Relaxed structures from a DFT study of S on Si's site at the coherent twin boundary on (111) in SiC (F-43m)

They can include metastable forms and reference structures, such as a clean host or a free molecule. Learned potentials proposed many of the starting structures, and made any amorphous part.

A guest at one site (C168SSi167), relaxed in r2SCAN:
336
Lattice="9.2414 -5.3355 0 0 10.671 0 0 0 35.2273" pbc="T T T"
C 4.636 -2.662 1.884
C 7.716 -2.661 1.882
C 0.015 0.008 1.879
C 3.097 0.008 1.877
C 6.174 0.007 1.879
C 1.556 2.677 1.877
C 4.64 2.678 1.87
C 7.716 2.676 1.88
C 0.013 5.345 1.884
C 3.093 5.343 1.879
C 6.176 5.343 1.88
C 1.554 8.012 1.882
Si 6.177 -3.552 2.511
Si 1.558 -0.876 2.509
Si 4.634 -0.882 2.51
Si 7.714 -0.882 2.509
Si 0.02 1.787 2.509
Si 3.101 1.79 2.503
Si 6.174 1.786 2.505
Si 1.554 4.454 2.51
Si 4.634 4.453 2.505
Si 7.716 4.455 2.503
Si 0.013 7.125 2.511
Si 3.093 7.121 2.509
C 6.179 -3.556 4.408
C 1.558 -0.874 4.394
C 4.634 -0.885 4.398
C 7.713 -0.883 4.396
C 0.023 1.786 4.394
C 3.105 1.792 4.372
C 6.176 1.784 4.39
C 1.551 4.456 4.398
C 4.634 4.456 4.39
C 7.714 4.454 4.398
C 0.01 7.128 4.408
C 3.092 7.121 4.396
Si 7.736 -4.44 4.998
Si 3.09 -1.77 5.025
Si 6.175 -1.774 5.024
Si 4.631 0.898 5.022
Si 7.708 0.894 5.026
Si 0.012 3.56 5.025
Si 3.094 3.561 5.022
Si 6.164 3.558 5.018
Si 1.551 6.234 5.024
Si 4.629 6.228 5.026
Si 0.024 8.919 4.998
Si 1.571 0.907 5.059
C 3.091 -1.77 6.911
C 6.175 -1.798 6.913
C 4.651 0.88 6.908
C 7.702 0.874 6.913
C 1.649 0.952 6.868
C 6.145 3.547 6.901
C 9.215 3.516 6.908
C 0.013 3.561 6.911
C 3.088 3.588 6.908
C 1.531 6.246 6.913
C 4.608 6.232 6.913
C 7.652 6.221 6.908
Si 4.623 -2.667 7.542
Si 3.068 0.03 7.512
Si 6.167 -0.011 7.539
Si 1.56 2.641 7.512
Si 4.607 2.66 7.528
Si 0.002 5.336 7.542
Si 3.074 5.346 7.539
Si 7.73 -2.651 7.551
Si 7.659 2.643 7.554
Si 6.119 5.31 7.554
Si 1.569 8.019 7.551
S 8.756 5.055 7.728
C 7.698 -2.68 9.439
C 3.08 -0.007 9.419
C 6.154 -0.013 9.435
C 9.234 -0.006 9.437
C 7.681 2.643 9.443
C 1.534 2.67 9.419
C 4.61 2.661 9.429
C 3.066 5.336 9.435
C 6.13 5.33 9.443
C 9.19 5.305 9.446
C 1.529 8.006 9.439
C 4.612 7.999 9.437
Si 1.553 0.896 10.006
Si 3.075 -1.773 10.058
Si 6.15 -1.785 10.061
Si 4.612 0.882 10.051
Si 7.689 0.867 10.067
Si 0.002 3.549 10.058
Si 6.142 3.546 10.063
Si 9.214 3.502 10.09
Si 3.07 3.553 10.051
Si 1.53 6.217 10.061
Si 4.596 6.224 10.067
Si 7.64 6.228 10.09
C 6.152 -1.787 11.949
C 9.233 -1.785 11.946
C 1.517 0.875 11.915
C 4.61 0.882 11.942
C 6.148 3.549 11.95
C 3.069 3.551 11.942
C 1.529 6.22 11.949
C 3.071 8.888 11.946
C 7.69 0.878 11.953
C 9.228 3.548 11.958
C 4.606 6.22 11.953
C 7.687 6.217 11.958
Si 9.234 -3.563 12.57
Si 4.611 -0.894 12.575
Si 7.692 -0.899 12.579
Si 3.065 1.769 12.56
Si 6.148 1.769 12.577
Si 9.23 1.764 12.584
Si 1.531 4.439 12.575
Si 4.607 4.439 12.577
Si 7.684 4.436 12.583
Si 3.068 7.11 12.579
Si 6.143 7.11 12.584
Si 1.532 9.777 12.57
C 9.233 -3.564 14.458
C 4.612 -0.895 14.462
C 7.693 -0.897 14.465
C 3.067 1.77 14.453
C 6.151 1.772 14.463
C 9.232 1.772 14.467
C 1.532 4.441 14.462
C 4.61 4.44 14.463
C 7.691 4.44 14.466
C 3.07 7.11 14.465
C 6.151 7.108 14.467
C 1.531 9.778 14.458
Si 7.694 -2.674 15.091
Si 3.071 -0.005 15.088
Si 6.152 -0.007 15.092
Si 9.233 -0.007 15.093
Si 1.532 2.662 15.088
Si 4.609 2.66 15.087
Si 7.691 2.661 15.094
Si 3.071 5.331 15.092
Si 6.15 5.329 15.093
Si 9.233 5.33 15.09
Si 1.531 7.999 15.091
Si 4.611 7.999 15.093
C 7.695 -2.673 16.978
C 3.073 -0.004 16.976
C 6.154 -0.005 16.978
C 9.235 -0.005 16.979
C 1.534 2.663 16.976
C 4.612 2.662 16.975
C 7.694 2.663 16.979
C 3.074 5.331 16.978
C 6.154 5.331 16.979
C 9.235 5.331 16.977
C 1.533 8 16.978
C 4.614 7.999 16.979
Si 6.155 -1.783 17.607
Si 9.236 -1.783 17.606
Si 1.534 0.885 17.605
Si 4.614 0.885 17.605
Si 7.695 0.884 17.607
Si 3.074 3.553 17.605
Si 6.153 3.552 17.606
Si 9.235 3.553 17.607
Si 1.534 6.221 17.607
Si 4.614 6.221 17.607
Si 7.695 6.22 17.607
Si 3.074 8.889 17.606
C 6.157 -1.782 19.493
C 9.238 -1.782 19.493
C 1.536 0.886 19.492
C 4.616 0.886 19.492
C 7.697 0.886 19.493
C 3.076 3.554 19.492
C 6.156 3.554 19.493
C 9.237 3.554 19.493
C 1.536 6.222 19.493
C 4.617 6.222 19.493
C 7.697 6.222 19.493
C 3.076 8.89 19.493
Si 9.238 -3.56 20.121
Si 4.617 -0.892 20.121
Si 7.698 -0.892 20.122
Si 3.077 1.776 20.121
Si 6.157 1.776 20.122
Si 9.238 1.776 20.122
Si 1.537 4.444 20.121
Si 4.617 4.443 20.122
Si 7.697 4.443 20.121
Si 3.077 7.112 20.122
Si 6.157 7.111 20.122
Si 1.536 9.779 20.121
C 9.24 -3.559 22.008
C 4.619 -0.891 22.008
C 7.7 -0.891 22.008
C 3.079 1.777 22.008
C 6.159 1.777 22.008
C 9.24 1.777 22.008
C 1.539 4.445 22.008
C 4.619 4.445 22.008
C 7.7 4.445 22.008
C 3.079 7.113 22.008
C 6.16 7.113 22.008
C 1.539 9.78 22.008
Si 7.7 -2.669 22.637
Si 3.08 -0.001 22.636
Si 6.16 -0.001 22.636
Si 1.539 2.667 22.636
Si 4.62 2.667 22.636
Si 7.7 2.667 22.636
Si -0.001 5.334 22.637
Si 3.08 5.334 22.636
Si 6.16 5.334 22.636
Si 9.24 5.334 22.636
Si 1.539 8.002 22.637
Si 4.62 8.002 22.637
C 4.622 -2.668 24.522
C 7.703 -2.668 24.522
C 0.001 0 24.522
C 3.082 0 24.522
C 6.162 0 24.522
C 1.542 2.668 24.522
C 4.622 2.668 24.522
C 7.703 2.668 24.522
C 0.001 5.336 24.522
C 3.082 5.336 24.522
C 6.162 5.336 24.522
C 1.542 8.004 24.522
Si 7.703 -4.446 25.156
Si 3.082 -1.778 25.156
Si 6.163 -1.778 25.156
Si 1.542 0.89 25.156
Si 4.623 0.89 25.156
Si 7.703 0.89 25.156
Si 0.002 3.557 25.156
Si 3.082 3.558 25.156
Si 6.163 3.557 25.156
Si 1.542 6.225 25.156
Si 4.623 6.225 25.156
Si 0.002 8.893 25.156
C 7.706 -4.444 27.048
C 3.085 -1.777 27.048
C 6.165 -1.777 27.048
C 1.545 0.891 27.047
C 4.625 0.891 27.048
C 7.705 0.891 27.048
C 0.004 3.559 27.048
C 3.085 3.559 27.048
C 6.165 3.559 27.047
C 1.544 6.227 27.048
C 4.625 6.227 27.048
C 0.004 8.895 27.048
Si 4.625 -2.666 27.675
Si 7.706 -2.666 27.675
Si 0.005 0.002 27.674
Si 3.085 0.002 27.674
Si 6.166 0.002 27.674
Si 1.545 2.67 27.674
Si 4.625 2.67 27.674
Si 7.706 2.67 27.674
Si 0.005 5.338 27.675
Si 3.085 5.338 27.674
Si 6.166 5.338 27.674
Si 1.545 8.005 27.675
C 4.628 -2.664 29.561
C 7.708 -2.664 29.561
C 0.007 0.004 29.561
C 3.088 0.003 29.561
C 6.168 0.003 29.561
C 1.547 2.671 29.561
C 4.628 2.671 29.56
C 7.708 2.671 29.56
C 0.007 5.339 29.561
C 3.087 5.339 29.561
C 6.168 5.339 29.56
C 1.547 8.007 29.561
Si 6.168 -3.553 30.19
Si 1.548 -0.885 30.19
Si 4.628 -0.886 30.19
Si 7.708 -0.885 30.19
Si 0.008 1.783 30.19
Si 3.088 1.782 30.189
Si 6.169 1.782 30.189
Si 1.548 4.45 30.19
Si 4.628 4.45 30.189
Si 7.709 4.45 30.189
Si 0.007 7.118 30.19
Si 3.088 7.118 30.19
C 6.171 -3.552 32.076
C 1.55 -0.884 32.077
C 4.63 -0.885 32.076
C 7.71 -0.884 32.077
C 0.01 1.784 32.077
C 3.09 1.784 32.076
C 6.171 1.784 32.076
C 1.55 4.452 32.076
C 4.631 4.452 32.076
C 7.712 4.452 32.075
C 0.01 7.119 32.076
C 3.09 7.119 32.077
Si 7.712 -4.441 32.705
Si 3.091 -1.774 32.706
Si 6.171 -1.774 32.705
Si 1.551 0.895 32.705
Si 4.631 0.895 32.704
Si 7.711 0.895 32.705
Si 0.01 3.563 32.706
Si 3.091 3.563 32.704
Si 6.172 3.563 32.703
Si 1.55 6.23 32.705
Si 4.631 6.23 32.705
Si 0.011 8.898 32.705
C 7.714 -4.439 34.591
C 3.093 -1.773 34.593
C 6.173 -1.773 34.593
C 1.553 0.896 34.591
C 4.633 0.896 34.589
C 7.713 0.896 34.592
C 0.012 3.565 34.593
C 3.093 3.564 34.589
C 6.175 3.565 34.588
C 1.552 6.232 34.593
C 4.633 6.231 34.592
C 0.013 8.899 34.591
Si 4.634 -2.662 35.222
Si 7.714 -2.661 35.222
Si 0.013 0.007 35.22
Si 3.094 0.007 35.22
Si 6.172 0.006 35.22
Si 1.553 2.675 35.22
Si 4.635 2.676 35.215
Si 7.714 2.675 35.219
Si 0.012 5.343 35.222
Si 3.092 5.342 35.22
Si 6.174 5.342 35.219
Si 1.553 8.01 35.222

A guest at one site (C168SSi167), relaxed in r2SCAN:
336
Lattice="9.2414 -5.3355 0 0 10.671 0 0 0 35.2273" pbc="T T T"
C 4.617 -2.665 1.869
C 7.699 -2.666 1.867
C 0 0 1.869
C 3.084 0.002 1.867
C 6.161 0 1.874
C 1.544 2.67 1.867
C 4.625 2.67 1.869
C 7.701 2.664 1.867
C 0 5.331 1.869
C 3.081 5.336 1.874
C 6.158 5.337 1.867
C 1.541 8 1.867
Si 6.156 -3.554 2.49
Si 1.547 -0.893 2.485
Si 4.621 -0.889 2.5
Si 7.702 -0.889 2.5
Si 0.001 1.785 2.485
Si 3.086 1.781 2.49
Si 6.162 1.779 2.5
Si 1.541 4.446 2.5
Si 4.621 4.446 2.5
Si 7.696 4.443 2.485
Si 0.001 7.108 2.49
Si 3.081 7.114 2.5
C 6.157 -3.554 4.374
C 1.554 -0.897 4.369
C 4.624 -0.89 4.393
C 7.701 -0.887 4.393
C 0.001 1.794 4.369
C 3.086 1.781 4.374
C 6.159 1.777 4.392
C 1.541 4.449 4.393
C 4.619 4.445 4.392
C 7.689 4.439 4.369
C 0.001 7.109 4.374
C 3.083 7.112 4.393
Si 7.707 -4.449 4.965
Si 3.086 -1.781 5.013
Si 6.165 -1.781 5.016
Si 1.536 0.886 4.965
Si 4.617 0.888 5.016
Si 7.702 0.894 5.016
Si 0.001 3.562 5.013
Si 3.078 3.554 5.016
Si 6.157 3.554 5.014
Si 1.54 6.229 5.016
Si 4.626 6.223 5.016
Si 0.001 8.898 4.965
C 7.676 -4.432 6.866
C 3.081 -1.779 6.909
C 6.17 -1.79 6.908
C 1.567 0.904 6.866
C 4.608 0.887 6.908
C 7.707 0.902 6.908
C 3.073 3.546 6.908
C 0.001 3.557 6.909
C 6.162 3.557 6.909
C 1.536 6.238 6.908
C 4.636 6.223 6.908
C 0.001 8.863 6.866
S 0.001 0 6.951
Si 6.162 0 7.549
Si 3.081 5.335 7.549
Si 4.628 -2.671 7.553
Si 7.715 -2.653 7.575
Si 3.088 -0.019 7.575
Si 1.528 2.683 7.575
Si 4.616 2.664 7.553
Si 7.683 2.671 7.575
Si 0.001 5.342 7.553
Si 6.155 5.317 7.575
Si 1.561 8.007 7.575
C 4.624 -2.669 9.441
C 7.706 -2.669 9.449
C 3.079 -0.003 9.449
C 6.162 0 9.439
C 1.538 2.667 9.449
C 4.62 2.667 9.441
C 7.701 2.671 9.449
C 0.001 5.337 9.441
C 3.082 5.335 9.439
C 6.164 5.333 9.449
C 1.542 8.006 9.449
C 0.001 0 9.534
Si 7.738 -4.467 10.073
Si 3.081 -1.778 10.078
Si 6.165 -1.781 10.073
Si 1.506 0.868 10.073
Si 4.618 0.888 10.073
Si 7.703 0.892 10.073
Si 0.001 3.556 10.078
Si 3.079 3.554 10.073
Si 6.163 3.557 10.078
Si 1.541 6.228 10.073
Si 4.625 6.224 10.073
Si 0.001 8.933 10.073
C 7.691 -4.44 11.972
C 3.082 -1.779 11.959
C 6.161 -1.778 11.957
C 1.554 0.896 11.972
C 4.624 0.89 11.957
C 7.703 0.887 11.957
C 0.001 3.556 11.959
C 3.083 3.558 11.957
C 6.163 3.557 11.959
C 1.541 6.223 11.957
C 4.621 6.225 11.957
C 0.001 8.878 11.972
Si 6.162 -3.557 12.591
Si 1.537 -0.887 12.587
Si 4.621 -0.889 12.586
Si 7.702 -0.891 12.586
Si 0.001 1.773 12.587
Si 3.082 1.779 12.591
Si 6.163 1.779 12.586
Si 1.542 4.445 12.586
Si 4.623 4.447 12.586
Si 7.707 4.449 12.587
Si 0.001 7.113 12.591
Si 3.081 7.114 12.586
C 6.158 -3.555 14.478
C 1.542 -0.89 14.475
C 4.622 -0.889 14.472
C 7.702 -0.89 14.472
C 0.001 1.779 14.475
C 3.087 1.781 14.478
C 6.163 1.778 14.472
C 1.542 4.445 14.472
C 4.623 4.447 14.472
C 7.702 4.446 14.475
C 0.001 7.108 14.478
C 3.081 7.114 14.472
Si 4.62 -2.667 15.101
Si 7.702 -2.669 15.1
Si 0.001 0 15.1
Si 3.082 0.001 15.1
Si 6.162 0 15.099
Si 1.543 2.667 15.1
Si 4.624 2.669 15.101
Si 7.704 2.667 15.1
Si 0.001 5.333 15.101
Si 3.082 5.335 15.099
Si 6.163 5.336 15.1
Si 1.54 8.003 15.1
C 4.62 -2.667 16.988
C 7.702 -2.668 16.987
C 0.001 0 16.987
C 3.082 0 16.987
C 6.162 0 16.986
C 1.542 2.668 16.987
C 4.624 2.669 16.988
C 7.703 2.667 16.987
C 0.001 5.333 16.988
C 3.082 5.335 16.986
C 6.162 5.336 16.987
C 1.541 8.003 16.987
Si 7.702 -4.446 17.613
Si 3.081 -1.778 17.613
Si 6.162 -1.779 17.613
Si 1.542 0.889 17.613
Si 4.622 0.889 17.613
Si 7.703 0.889 17.613
Si 0.001 3.556 17.613
Si 3.082 3.557 17.613
Si 6.163 3.557 17.613
Si 1.541 6.224 17.613
Si 4.622 6.225 17.613
Si 0.001 8.892 17.613
C 7.702 -4.446 19.5
C 3.081 -1.778 19.5
C 6.162 -1.778 19.5
C 1.542 0.889 19.5
C 4.622 0.889 19.5
C 7.702 0.889 19.5
C 0.001 3.556 19.5
C 3.082 3.557 19.5
C 6.163 3.557 19.5
C 1.542 6.224 19.5
C 4.622 6.225 19.5
C 0.001 8.892 19.5
Si 6.162 -3.557 20.125
Si 1.541 -0.889 20.126
Si 4.622 -0.889 20.126
Si 7.702 -0.89 20.126
Si 0.001 1.778 20.126
Si 3.082 1.778 20.125
Si 6.162 1.778 20.126
Si 1.541 4.446 20.126
Si 4.622 4.446 20.126
Si 7.703 4.446 20.126
Si 0.001 7.114 20.125
Si 3.082 7.114 20.126
C 6.162 -3.557 22.013
C 1.541 -0.889 22.013
C 4.622 -0.889 22.013
C 7.702 -0.889 22.013
C 0.001 1.778 22.013
C 3.082 1.779 22.013
C 6.162 1.778 22.013
C 1.541 4.446 22.013
C 4.622 4.446 22.013
C 7.702 4.446 22.013
C 0.001 7.114 22.013
C 3.081 7.114 22.013
Si 4.622 -2.668 22.638
Si 7.702 -2.668 22.638
Si 0.001 0 22.638
Si 3.081 0 22.638
Si 6.162 0 22.638
Si 1.541 2.668 22.638
Si 4.622 2.668 22.638
Si 7.702 2.668 22.638
Si 0.001 5.335 22.638
Si 3.081 5.335 22.638
Si 6.162 5.336 22.638
Si 1.541 8.003 22.638
C 4.622 -2.668 24.524
C 7.702 -2.668 24.524
C 0.001 0 24.525
C 3.081 0 24.524
C 6.162 0 24.524
C 1.541 2.668 24.524
C 4.622 2.668 24.524
C 7.702 2.668 24.524
C 0.001 5.336 24.524
C 3.081 5.336 24.524
C 6.162 5.336 24.524
C 1.541 8.003 24.524
Si 7.702 -4.446 25.155
Si 3.081 -1.778 25.155
Si 6.162 -1.778 25.155
Si 1.541 0.889 25.155
Si 4.621 0.889 25.155
Si 7.702 0.889 25.155
Si 0.001 3.557 25.155
Si 3.081 3.557 25.155
Si 6.162 3.557 25.155
Si 1.541 6.225 25.155
Si 4.621 6.225 25.155
Si 0.001 8.893 25.155
C 7.702 -4.446 27.047
C 3.081 -1.778 27.047
C 6.162 -1.778 27.047
C 1.541 0.889 27.047
C 4.621 0.889 27.047
C 7.702 0.889 27.047
C 0.001 3.557 27.047
C 3.081 3.557 27.047
C 6.162 3.557 27.047
C 1.541 6.225 27.047
C 4.621 6.225 27.047
C 0.001 8.893 27.047
Si 4.621 -2.668 27.671
Si 7.702 -2.668 27.671
Si 0.001 0 27.671
Si 3.081 0 27.671
Si 6.162 0 27.671
Si 1.541 2.668 27.671
Si 4.621 2.668 27.671
Si 7.702 2.668 27.671
Si 0.001 5.336 27.671
Si 3.081 5.336 27.671
Si 6.162 5.336 27.671
Si 1.541 8.003 27.671
C 4.621 -2.668 29.557
C 7.702 -2.668 29.557
C 0 0 29.557
C 3.081 0 29.557
C 6.161 0 29.557
C 1.541 2.668 29.557
C 4.621 2.668 29.557
C 7.702 2.668 29.557
C 0 5.336 29.557
C 3.081 5.336 29.557
C 6.161 5.336 29.557
C 1.541 8.003 29.557
Si 6.161 -3.557 30.184
Si 1.541 -0.889 30.183
Si 4.621 -0.889 30.183
Si 7.701 -0.889 30.183
Si 0 1.779 30.183
Si 3.081 1.779 30.184
Si 6.162 1.779 30.183
Si 1.541 4.446 30.183
Si 4.621 4.447 30.183
Si 7.702 4.447 30.183
Si 0 7.114 30.184
Si 3.081 7.114 30.183
C 6.161 -3.557 32.071
C 1.54 -0.889 32.07
C 4.621 -0.889 32.07
C 7.701 -0.889 32.07
C 0 1.778 32.07
C 3.081 1.779 32.071
C 6.162 1.779 32.07
C 1.541 4.446 32.07
C 4.621 4.447 32.07
C 7.702 4.447 32.07
C 0 7.114 32.071
C 3.08 7.114 32.07
Si 7.701 -4.446 32.696
Si 3.08 -1.778 32.695
Si 6.161 -1.778 32.696
Si 1.541 0.89 32.696
Si 4.622 0.89 32.696
Si 7.701 0.889 32.696
Si 0 3.557 32.695
Si 3.081 3.558 32.696
Si 6.162 3.557 32.695
Si 1.541 6.224 32.696
Si 4.62 6.225 32.696
Si 0 8.893 32.696
C 7.701 -4.446 34.583
C 3.08 -1.778 34.582
C 6.16 -1.778 34.584
C 1.541 0.89 34.583
C 4.622 0.89 34.584
C 7.702 0.888 34.584
C 0 3.556 34.582
C 3.082 3.558 34.584
C 6.162 3.558 34.582
C 1.541 6.223 34.584
C 4.62 6.226 34.584
C 0 8.892 34.583
Si 4.619 -2.666 35.209
Si 7.7 -2.667 35.208
Si 0 0 35.208
Si 3.082 0.001 35.208
Si 6.161 0 35.212
Si 1.542 2.669 35.208
Si 4.623 2.669 35.209
Si 7.701 2.666 35.208
Si 0 5.333 35.209
Si 3.081 5.336 35.212
Si 6.16 5.336 35.208
Si 1.541 8.002 35.208
